Relaxed structures from a DFT study of the coincidence interface of Si-terminated NiSi2(111) with Ta-terminated WC-type TaN(0001)

They can include metastable forms and reference structures, such as a clean host or a free molecule. Learned potentials proposed many of the starting structures, and made any amorphous part.

A slab (N36Ni35Si70Ta48), relaxed in r2SCAN with the first 45 atoms held:
189
Lattice="9.52 3.2978 0 -7.616 6.5957 0 0 0 38.0101" pbc="T T F"
N -1.901 5.497 13.731
N 4.792 1.668 13.84
N -0.963 2.733 13.827
N 0.956 4.913 13.84
N -4.764 6.067 13.827
N 5.685 6.612 13.84
N 0.023 7.691 13.827
N 0.003 0.001 13.91
N 1.926 2.192 13.882
N 6.664 3.868 13.882
N 3.811 4.398 13.939
N 2.843 7.133 13.882
Ta -2.244 3.912 15.201
Ta -0.357 5.992 15.201
Ta -3.102 6.586 15.201
Ta 6.405 2.235 15.299
Ta 0.641 3.232 15.299
Ta 4.386 7.726 15.299
Ta -1.255 1.158 15.382
Ta 3.573 2.709 15.421
Ta 5.392 5.036 15.421
Ta 2.468 5.448 15.421
Ta -5.982 7.107 15.382
Ta 1.534 8.226 15.382
Si 0.003 0.001 17.453
Si -1.952 3.1 17.492
Si 5.538 3.339 17.463
Si 2.03 3.431 17.463
Si 3.864 6.423 17.463
Si -3.952 6.74 17.492
Si 0.2 6.652 17.492
Ni -1.901 5.497 17.838
Ni 0.037 2.179 18.123
Ni -5.744 5.477 18.123
Ni 0.003 8.835 18.123
Ni 3.757 2.242 18.441
Ni 5.705 5.429 18.441
Ni 1.97 5.522 18.441
Si -3.797 4.417 18.882
Si -0.018 4.395 18.882
Si -1.888 7.679 18.882
Si 1.878 1.1 19.004
Si 7.633 4.373 19.004
Si 1.921 7.72 19.004
Si 3.811 4.398 19.177
Ta 1.589 0.551 6.632
Ta -1.267 1.099 6.632
Ta 6.35 2.201 6.629
Ta 3.493 2.75 6.633
Ta 0.639 3.297 6.629
Ta -2.219 3.846 6.622
Ta -5.076 4.397 6.629
Ta 5.397 4.946 6.633
Ta 2.543 5.497 6.633
Ta -0.313 6.047 6.622
Ta -3.172 6.598 6.622
Ta 1.591 8.246 6.632
N 0.003 0.001 8.105
N 4.763 1.653 8.1
N 1.909 2.199 8.105
N -0.948 2.746 8.099
N 6.666 3.85 8.105
N 3.811 4.398 8.108
N 0.958 4.946 8.1
N -1.901 5.497 8.09
N -4.76 6.047 8.099
N 5.712 6.594 8.1
N 2.858 7.145 8.105
N 0.005 7.698 8.099
Ta 1.589 0.551 9.524
Ta -1.266 1.099 9.524
Ta 6.35 2.202 9.519
Ta 3.494 2.751 9.528
Ta 0.639 3.296 9.519
Ta -2.22 3.846 9.505
Ta -5.077 4.397 9.519
Ta 5.396 4.947 9.528
Ta 2.543 5.495 9.528
Ta -0.312 6.046 9.505
Ta -3.172 6.598 9.505
Ta 1.591 8.246 9.524
N -1.901 5.497 10.941
N 0.003 0.001 10.984
N 4.764 1.659 10.967
N 1.912 2.197 10.981
N -0.948 2.742 10.965
N 6.666 3.853 10.981
N 3.811 4.398 10.992
N 0.963 4.941 10.967
N -4.764 6.049 10.965
N 5.706 6.593 10.967
N 2.855 7.142 10.981
N 0.008 7.7 10.965
Ta 1.588 0.554 12.437
Ta 6.357 2.21 12.418
Ta 0.643 3.287 12.418
Ta -2.226 3.841 12.379
Ta 8.251 4.394 12.437
Ta -0.304 6.044 12.379
Ta -3.173 6.606 12.379
Ta 4.433 7.697 12.418
Ta 1.594 8.245 12.437
Ta 3.499 2.754 12.45
Ta 5.39 4.949 12.45
Ta 2.544 5.489 12.45
Si -1.901 5.497 20.335
Si 0.001 2.197 20.478
Si -5.71 5.499 20.478
Si 0.005 8.794 20.478
Si 3.802 2.221 20.668
Si 1.93 5.493 20.668
Si 5.7 5.479 20.668
Ni 1.874 1.08 21.341
Ni -3.797 4.441 21.269
Ni -0.038 4.383 21.269
Ni 7.653 4.379 21.341
Ni -1.868 7.667 21.269
Ni 1.906 7.734 21.341
Ni 3.811 4.398 21.509
Si -1.917 3.301 22.093
Si 1.872 3.288 22.122
Si 5.741 3.273 22.122
Si -3.795 6.609 22.093
Si 0.008 6.581 22.093
Si 3.819 6.631 22.122
Si 0.003 0.001 22.16
Si -3.799 4.423 23.624
Si -0.022 4.39 23.624
Si -1.882 7.678 23.624
Si 1.893 1.087 23.669
Si 7.637 4.393 23.669
Si 1.902 7.714 23.669
Si 3.811 4.398 23.764
Ni -1.919 3.298 24.434
Ni -3.797 6.612 24.434
Ni 0.012 6.581 24.434
Ni 0.003 0.001 24.497
Ni 1.874 3.288 24.451
Ni 5.74 3.275 24.451
Ni 3.818 6.63 24.451
Si 3.808 2.203 25.23
Si -1.901 5.497 25.226
Si 1.912 5.497 25.23
Si 5.713 5.492 25.23
Si -0.017 2.201 25.251
Si -5.698 5.513 25.251
Si 0.011 8.777 25.251
Si 0.003 0.001 26.807
Si -1.905 3.3 26.771
Si 1.894 3.295 26.784
Si 5.724 3.289 26.784
Si -3.802 6.599 26.771
Si 0.004 6.592 26.771
Si 3.815 6.609 26.784
Ni -0.008 2.203 27.579
Ni 3.808 2.201 27.558
Ni -5.7 5.505 27.579
Ni -1.901 5.497 27.557
Ni 1.91 5.498 27.558
Ni 5.714 5.493 27.558
Ni 0.005 8.783 27.579
Si -3.801 4.396 28.348
Si 0.002 4.402 28.348
Si 3.811 4.398 28.343
Si -1.905 7.693 28.348
Si 1.904 1.106 28.352
Si 7.615 4.392 28.352
Si 1.914 7.695 28.352
Si -0.001 2.201 29.941
Si 3.81 2.199 29.93
Si -5.705 5.5 29.941
Si -1.901 5.497 29.93
Si 1.907 5.498 29.93
Si 5.716 5.497 29.93
Si 0.003 8.79 29.941
Ni 1.906 1.103 30.636
Ni -3.802 4.396 30.634
Ni 0.003 4.401 30.634
Ni 3.811 4.398 30.628
Ni 7.616 4.395 30.636
Ni -1.904 7.694 30.634
Ni 1.91 7.695 30.636
Si 0.003 0.001 31.347
Si -1.9 3.298 31.348
Si 1.907 3.302 31.342
Si 5.712 3.297 31.342
Si -3.806 6.596 31.348
Si 0.003 6.597 31.348
Si 3.814 6.595 31.342

A slab (N36Ni35Si70Ta48), relaxed in r2SCAN with the first 45 atoms held:
189
Lattice="9.52 3.2978 0 -7.616 6.5957 0 0 0 38.6678" pbc="T T F"
N -1.901 5.495 17.402
N 4.792 1.666 17.51
N -0.963 2.731 17.498
N 0.956 4.911 17.51
N -4.763 6.065 17.498
N 5.685 6.611 17.51
N 0.024 7.689 17.498
N 1.926 2.19 17.552
N 6.664 3.866 17.552
N 3.811 4.396 17.61
N -7.613 6.594 17.58
N 2.843 7.131 17.552
Ta -2.244 3.91 18.872
Ta -0.357 5.991 18.872
Ta -3.102 6.585 18.872
Ta 6.405 2.234 18.969
Ta 0.641 3.23 18.969
Ta 4.387 7.724 18.969
Ta -1.255 1.156 19.052
Ta 3.573 2.707 19.092
Ta 5.393 5.034 19.092
Ta 2.468 5.447 19.092
Ta -5.982 7.105 19.052
Ta 1.534 8.224 19.052
Si 5.539 3.337 21.134
Si 2.03 3.429 21.134
Si 3.865 6.422 21.134
Si -7.613 6.594 21.123
Si -1.952 3.098 21.162
Si 0.201 6.65 21.162
Si -3.952 6.738 21.162
Ni -1.901 5.495 21.508
Ni 0.038 2.177 21.794
Ni -5.744 5.475 21.794
Ni 0.003 8.833 21.794
Ni 3.758 2.24 22.112
Ni 5.705 5.428 22.112
Ni 1.971 5.52 22.112
Si -3.797 4.415 22.552
Si -0.018 4.393 22.552
Si -1.888 7.677 22.552
Si 1.879 1.098 22.675
Si 7.634 4.371 22.675
Si 1.921 7.718 22.675
Si 3.811 4.396 22.847
Si 0.05 2.348 6.569
Si -5.602 5.379 6.569
Si -0.151 8.758 6.569
Si 3.852 2.255 6.938
Si 1.937 5.431 6.938
Si 5.645 5.502 6.938
Ni 1.858 1.081 7.075
Ni 7.658 4.362 7.075
Ni 1.917 7.745 7.075
Ni 3.811 4.396 7.902
Ni -3.809 4.249 7.999
Ni 0.132 4.466 7.999
Si -7.613 6.594 7.976
Ni -2.026 7.771 7.999
Si -1.711 2.968 8.126
Si -1.901 5.495 8.147
Si -4.184 6.594 8.126
Si 0.193 6.923 8.126
Si 1.934 3.078 8.18
Si 5.891 3.429 8.18
Si 3.608 6.681 8.18
Ta 1.607 0.588 10.194
Ta 3.538 2.753 10.247
Ta 8.211 4.391 10.194
Ta 5.37 4.981 10.247
Ta 2.525 5.453 10.247
Ta 1.616 8.209 10.194
Ta 0.59 3.275 10.347
Ta -5.069 4.448 10.347
Ta -1.224 8.762 10.347
Ta -2.249 3.883 10.365
Ta -0.331 6 10.365
Ta -3.123 6.603 10.365
N 1.922 2.207 11.722
N 6.651 3.854 11.722
N 3.811 4.396 11.716
N -7.613 6.594 11.669
N 2.86 7.126 11.722
N 4.783 1.66 11.783
N -0.977 2.717 11.764
N 0.956 4.922 11.783
N -1.901 5.495 11.825
N -4.77 6.084 11.764
N 5.694 6.606 11.783
N 0.043 7.685 11.764
Ta 1.584 0.555 13.17
Ta 6.358 2.203 13.2
Ta 3.497 2.751 13.188
Ta 0.638 3.286 13.2
Ta -2.227 3.837 13.209
Ta 8.251 4.388 13.17
Ta 5.393 4.946 13.188
Ta 2.544 5.491 13.188
Ta -0.302 6.042 13.209
Ta -3.174 6.606 13.209
Ta 4.437 7.699 13.2
Ta 1.598 8.245 13.17
N 4.763 1.664 14.64
N 1.913 2.193 14.64
N -0.949 2.731 14.635
N 6.667 3.854 14.64
N 3.811 4.396 14.649
N 0.969 4.937 14.64
N -1.901 5.495 14.628
N -4.771 6.053 14.635
N -7.613 6.594 14.631
N 5.701 6.587 14.64
N 2.853 7.14 14.64
N 0.017 7.702 14.635
Ta 1.586 0.553 16.101
Ta 6.359 2.21 16.09
Ta 3.499 2.754 16.118
Ta 0.644 3.283 16.09
Ta -2.226 3.837 16.057
Ta 8.252 4.391 16.101
Ta 5.389 4.946 16.118
Ta 2.545 5.487 16.118
Ta -0.302 6.043 16.057
Ta -3.175 6.606 16.057
Ta 4.43 7.695 16.09
Ta 1.595 8.244 16.101
Si -1.901 5.495 24
Si 0.003 2.196 24.145
Si -5.71 5.496 24.145
Si 0.004 8.794 24.145
Si 3.802 2.22 24.335
Si 1.932 5.492 24.335
Si 5.7 5.476 24.335
Ni -3.796 4.438 24.941
Ni -0.037 4.383 24.941
Ni -1.869 7.666 24.941
Ni 1.875 1.076 25.011
Ni 7.654 4.379 25.011
Ni 1.904 7.733 25.011
Ni 3.811 4.396 25.175
Si -1.915 3.3 25.766
Si 1.873 3.286 25.794
Si 5.741 3.273 25.794
Si -7.613 6.594 25.836
Si -3.795 6.605 25.766
Si 0.008 6.581 25.766
Si 3.819 6.629 25.794
Si 1.893 1.083 27.338
Si -3.798 4.419 27.295
Si -0.021 4.39 27.295
Si 7.639 4.391 27.338
Si -1.884 7.676 27.295
Si 1.902 7.714 27.338
Si 3.811 4.396 27.428
Ni -1.915 3.296 28.103
Ni 1.875 3.286 28.118
Ni 5.74 3.274 28.118
Ni -3.799 6.607 28.103
Ni 0.011 6.583 28.103
Ni 3.818 6.627 28.118
Ni -7.613 6.594 28.171
Si -0.016 2.199 28.92
Si 3.809 2.2 28.888
Si -5.698 5.511 28.92
Si -1.901 5.495 28.887
Si 1.911 5.495 28.888
Si 5.713 5.492 28.888
Si 0.011 8.776 28.92
Si -1.903 3.297 30.476
Si 1.893 3.292 30.485
Si 5.726 3.286 30.485
Si -7.613 6.594 30.517
Si -3.804 6.596 30.476
Si 0.004 6.593 30.476
Si 3.814 6.609 30.485
Ni -0.007 2.201 31.208
Ni 3.808 2.2 31.169
Ni -5.701 5.502 31.208
Ni -1.901 5.495 31.17
Ni 1.91 5.496 31.169
Ni 5.715 5.492 31.169
Ni 0.005 8.782 31.208
Si 1.908 1.106 31.902
Si -3.798 4.392 31.892
Si 0.003 4.404 31.892
Si 3.811 4.396 31.871
Si 7.611 4.392 31.902
Si -1.908 7.689 31.892
Si 1.914 7.689 31.902

A slab (N36Ni35Si70Ta48), relaxed in r2SCAN with the first 45 atoms held:
189
Lattice="9.52 3.2978 0 -7.616 6.5957 0 0 0 37.9333" pbc="T T F"
N -1.902 5.495 13.731
N 4.791 1.666 13.84
N -0.964 2.732 13.827
N 0.955 4.912 13.84
N -4.764 6.065 13.827
N 5.684 6.611 13.84
N 0.023 7.69 13.827
N 1.925 2.19 13.882
N 6.663 3.867 13.882
N 3.81 4.396 13.939
N -7.614 6.595 13.91
N 2.842 7.132 13.882
Ta -2.245 3.911 15.201
Ta -0.358 5.991 15.201
Ta -3.103 6.585 15.201
Ta 6.404 2.234 15.299
Ta 0.64 3.231 15.299
Ta 4.386 7.724 15.299
Ta -1.256 1.156 15.382
Ta 3.572 2.708 15.421
Ta 5.392 5.034 15.421
Ta 2.467 5.447 15.421
Ta -5.983 7.106 15.382
Ta 1.533 8.225 15.382
Si -1.953 3.098 17.492
Si 5.538 3.337 17.463
Si 2.029 3.43 17.463
Si 3.864 6.422 17.463
Si -7.614 6.595 17.453
Si -3.953 6.738 17.492
Si 0.2 6.65 17.492
Ni -1.902 5.495 17.838
Ni 0.037 2.178 18.123
Ni -5.745 5.476 18.123
Ni 0.002 8.833 18.123
Ni 3.757 2.24 18.441
Ni 5.704 5.428 18.441
Ni 1.97 5.521 18.441
Si -3.798 4.416 18.882
Si -0.019 4.393 18.882
Si -1.889 7.677 18.882
Si 1.878 1.098 19.004
Si 7.633 4.372 19.004
Si 1.92 7.719 19.004
Si 3.81 4.396 19.177
Ta 1.588 0.55 6.632
Ta -1.268 1.097 6.632
Ta 6.349 2.199 6.629
Ta 3.492 2.749 6.633
Ta 0.638 3.296 6.629
Ta -2.22 3.845 6.622
Ta -5.077 4.396 6.629
Ta 5.396 4.945 6.633
Ta 2.542 5.495 6.633
Ta -0.313 6.045 6.622
Ta -3.172 6.596 6.622
Ta 1.59 8.244 6.632
N 4.762 1.652 8.099
N 1.908 2.197 8.105
N -0.949 2.745 8.099
N 6.665 3.848 8.105
N 3.81 4.396 8.108
N 0.958 4.944 8.099
N -1.902 5.495 8.09
N -4.761 6.045 8.099
N -7.614 6.595 8.105
N 5.711 6.593 8.099
N 2.857 7.143 8.105
N 0.004 7.696 8.099
Ta 1.588 0.549 9.524
Ta -1.267 1.097 9.524
Ta 6.35 2.2 9.519
Ta 3.493 2.749 9.528
Ta 0.639 3.295 9.519
Ta -2.221 3.845 9.505
Ta 5.395 4.946 9.528
Ta 2.542 5.494 9.528
Ta -0.313 6.045 9.505
Ta -3.172 6.597 9.505
Ta 4.442 7.693 9.519
Ta 1.59 8.244 9.524
N -1.902 5.495 10.941
N 4.763 1.658 10.967
N 1.911 2.196 10.981
N -0.949 2.74 10.965
N 6.665 3.852 10.981
N 3.81 4.396 10.992
N 0.962 4.94 10.967
N -4.765 6.048 10.965
N -7.614 6.595 10.984
N 5.705 6.591 10.967
N 2.854 7.141 10.981
N 0.008 7.699 10.965
Ta 1.587 0.553 12.437
Ta 6.356 2.208 12.418
Ta 3.498 2.753 12.45
Ta 0.642 3.285 12.418
Ta -2.227 3.839 12.379
Ta 8.25 4.393 12.437
Ta 5.389 4.948 12.45
Ta 2.543 5.488 12.45
Ta -0.305 6.043 12.379
Ta -3.174 6.605 12.379
Ta 4.432 7.695 12.418
Ta 1.593 8.243 12.437
Si -1.902 5.495 20.335
Si 0 2.195 20.478
Si -5.711 5.498 20.478
Si 0.005 8.793 20.478
Si 3.802 2.22 20.668
Si 1.93 5.492 20.668
Si 5.699 5.477 20.668
Ni 1.873 1.079 21.341
Ni -3.798 4.44 21.269
Ni -0.039 4.381 21.269
Ni 7.652 4.378 21.341
Ni -1.868 7.666 21.269
Ni 1.905 7.732 21.341
Ni 3.81 4.396 21.509
Si -1.918 3.299 22.093
Si 1.871 3.287 22.122
Si 5.74 3.272 22.122
Si -3.796 6.608 22.093
Si 0.008 6.579 22.093
Si 3.819 6.63 22.122
Si -7.614 6.595 22.161
Si -3.8 4.422 23.624
Si -0.023 4.389 23.624
Si -1.883 7.676 23.624
Si 1.892 1.085 23.669
Si 7.636 4.391 23.669
Si 1.902 7.713 23.669
Si 3.81 4.396 23.764
Ni -1.92 3.295 24.434
Ni -3.798 6.611 24.434
Ni 0.012 6.58 24.434
Ni 1.873 3.287 24.452
Ni 5.739 3.273 24.452
Ni -7.614 6.595 24.497
Ni 3.818 6.629 24.452
Si 3.807 2.202 25.23
Si -1.902 5.495 25.225
Si 1.912 5.496 25.23
Si 5.712 5.49 25.23
Si -0.018 2.199 25.252
Si -5.698 5.512 25.252
Si 0.011 8.775 25.252
Si -1.906 3.298 26.771
Si 1.893 3.294 26.784
Si 5.723 3.287 26.784
Si -7.614 6.595 26.807
Si -3.803 6.598 26.771
Si 0.003 6.59 26.771
Si 3.814 6.607 26.784
Ni -0.009 2.201 27.58
Ni 3.807 2.2 27.558
Ni -5.701 5.504 27.58
Ni -1.902 5.495 27.556
Ni 1.91 5.497 27.558
Ni 5.714 5.492 27.558
Ni 0.005 8.781 27.58
Si -3.802 4.394 28.348
Si 0.002 4.401 28.348
Si 3.81 4.396 28.344
Si -1.906 7.691 28.348
Si 1.903 1.105 28.353
Si 7.614 4.39 28.353
Si 1.913 7.693 28.353
Si -0.002 2.199 29.942
Si 3.809 2.197 29.931
Si -5.706 5.499 29.942
Si -1.902 5.495 29.93
Si 1.906 5.497 29.931
Si 5.715 5.495 29.931
Si 0.003 8.789 29.942
Ni 1.905 1.102 30.637
Ni -3.803 4.395 30.632
Ni 0.002 4.4 30.632
Ni 3.81 4.396 30.628
Ni 7.615 4.393 30.637
Ni -1.905 7.692 30.632
Ni 1.91 7.693 30.637
Si -1.901 3.297 31.348
Si 1.906 3.301 31.342
Si 5.711 3.295 31.342
Si -7.614 6.595 31.349
Si -3.807 6.594 31.348
Si 0.002 6.596 31.348
Si 3.813 6.593 31.342
